Relaxed point defects in NbO2 (P21/c)

Each is one defect in a periodic cell, named by the atoms that it adds and removes. Nearby atoms may have rearranged, and its site needn't be the most stable one. Unless it was free, the lattice is the bulk crystal's, which may come from another functional.

One interstitial H atom (HNb24O48, charge +1), loosely relaxed in r2SCAN:
73
Lattice="0 -9.691 0 8.9894 0 -4.8564 -0.0027 -4.8455 9.6887" pbc="T T T"
O 7.43 -6.18 -3.488
O 7.398 -1.314 -3.489
Nb 6.137 -7.391 -2.494
Nb 6.153 -2.541 -2.485
Nb 8.8 -7.184 -2.319
Nb 8.836 -2.285 -2.345
O 4.443 -8.223 -1.435
O 7.605 -3.526 -1.353
O 4.438 -3.352 -1.44
O 7.562 -8.394 -1.333
O 5.879 -5.953 -1.074
O 5.88 -1.113 -1.064
O 3.024 -5.786 -0.994
O 3.027 -0.931 -1.002
Nb 4.642 -9.566 -0.057
Nb 1.338 -4.783 -0.059
Nb 4.632 -4.722 -0.077
Nb 7.32 -4.951 0.037
Nb 1.344 -9.834 0.08
Nb 7.323 -9.827 0.074
H 1.507 -7.164 0.558
O 2.947 -8.728 1.003
O 8.944 -8.735 0.978
O 2.924 -3.913 1.008
O 8.943 -3.893 0.98
O 6.082 -3.727 1.047
O 0.089 -8.593 1.082
O 6.089 -8.582 1.061
O 0.088 -3.761 1.11
O 1.521 -6.447 1.248
O 4.389 -11.017 1.346
O 7.545 -6.31 1.414
O 4.42 -6.166 1.352
O 1.541 -1.483 1.45
O 7.548 -11.154 1.469
Nb 3.206 -7.396 2.404
Nb 3.155 -2.536 2.376
Nb 5.846 -11.993 2.482
Nb 5.859 -7.146 2.484
O 7.447 -13.07 3.399
O 1.468 -8.226 3.42
O 7.452 -8.224 3.389
O 1.449 -3.348 3.423
O 4.624 -8.391 3.497
O 4.607 -3.541 3.475
O 2.862 -5.918 3.71
O 2.899 -10.805 3.783
O 8.934 -10.819 3.824
O 8.897 -5.973 3.778
O 0.057 -5.786 3.84
O 6.048 -10.654 3.865
O 0.042 -10.64 3.888
O 6.049 -5.804 3.862
Nb 1.663 -9.579 4.791
Nb 7.641 -9.571 4.769
Nb 1.648 -4.713 4.769
Nb 7.643 -4.731 4.775
Nb 4.352 -9.82 4.919
Nb 4.339 -4.953 4.877
O 5.937 -13.587 5.814
O 5.953 -8.747 5.837
O 3.091 -13.432 5.912
O 3.1 -8.569 5.901
O 1.39 -10.995 6.222
O 1.38 -6.144 6.175
O 4.534 -11.169 6.285
O 4.558 -6.319 6.25
Nb 0.145 -12.245 7.204
Nb 0.13 -7.368 7.174
Nb 2.843 -12.002 7.33
Nb 2.882 -7.084 7.268
O 1.661 -8.319 8.268
O 1.581 -13.153 8.421

One interstitial H atom (HNb24O48, charge -1), loosely relaxed in r2SCAN:
73
Lattice="0 -9.691 0 8.9894 0 -4.8564 -0.0027 -4.8455 9.6887" pbc="T T T"
O 7.374 -6.059 -3.492
O 7.474 -1.299 -3.5
Nb 6.189 -7.376 -2.509
Nb 8.817 -7.308 -2.536
Nb 6.144 -2.505 -2.492
Nb 8.819 -2.323 -2.346
O 7.613 -8.416 -1.353
O 4.489 -8.217 -1.45
O 7.547 -3.537 -1.358
O 4.466 -3.387 -1.42
O 3.238 -0.853 -1.052
O 6.018 -10.771 -1.024
O 5.981 -5.988 -1.032
O 8.936 -5.89 -1.041
O 3.104 -5.893 -0.95
Nb 1.533 -10.035 -0.133
Nb 4.769 -9.513 -0.06
Nb 1.353 -4.965 0.035
Nb 4.678 -4.767 -0.046
Nb 7.422 -9.731 0.131
Nb 7.348 -4.976 0.09
O 0.211 -8.786 0.93
O 2.984 -8.796 0.922
O 2.938 -3.853 0.918
O 8.935 -3.881 0.972
O 6.136 -8.519 1.139
O 0.143 -3.718 1.06
O 6.094 -3.727 1.085
O 4.436 -11.001 1.32
O 1.533 -6.385 1.367
O 4.354 -6.135 1.389
O 7.521 -11.142 1.472
O 7.551 -6.288 1.512
O 1.506 -1.436 1.457
Nb 3.119 -7.441 2.305
Nb 3.151 -2.517 2.328
Nb 5.817 -11.999 2.498
Nb 5.836 -7.078 2.545
O 1.439 -8.291 3.347
O 7.443 -13.027 3.443
O 1.49 -3.405 3.387
O 4.576 -8.348 3.49
O 7.437 -8.112 3.485
O 4.517 -3.536 3.49
O 2.805 -6.03 3.735
O 2.904 -10.795 3.761
O 8.851 -10.81 3.787
O 6.02 -10.606 3.845
O 8.788 -5.642 3.845
O 0.055 -10.682 3.905
O 5.981 -5.722 3.92
Nb 1.516 -4.812 4.712
Nb 1.652 -9.574 4.785
Nb 7.643 -9.567 4.806
Nb 4.332 -9.792 4.906
Nb 4.192 -5.005 4.893
Nb 7.434 -14.163 5
O 5.726 -13.617 5.837
O 5.924 -8.689 5.822
O 0.032 -8.627 5.915
O 3.057 -8.511 5.855
O 2.945 -3.766 5.864
O 1.399 -11.01 6.201
O 4.55 -11.145 6.277
O 4.495 -6.308 6.295
O 1.446 -6.142 6.305
Nb 0.159 -12.207 7.217
Nb 2.86 -12.012 7.325
Nb 0.136 -7.305 7.368
Nb 2.835 -7.229 7.379
O 1.641 -8.732 8.107
O 1.54 -13.222 8.324
H 1.482 -6.856 8.744
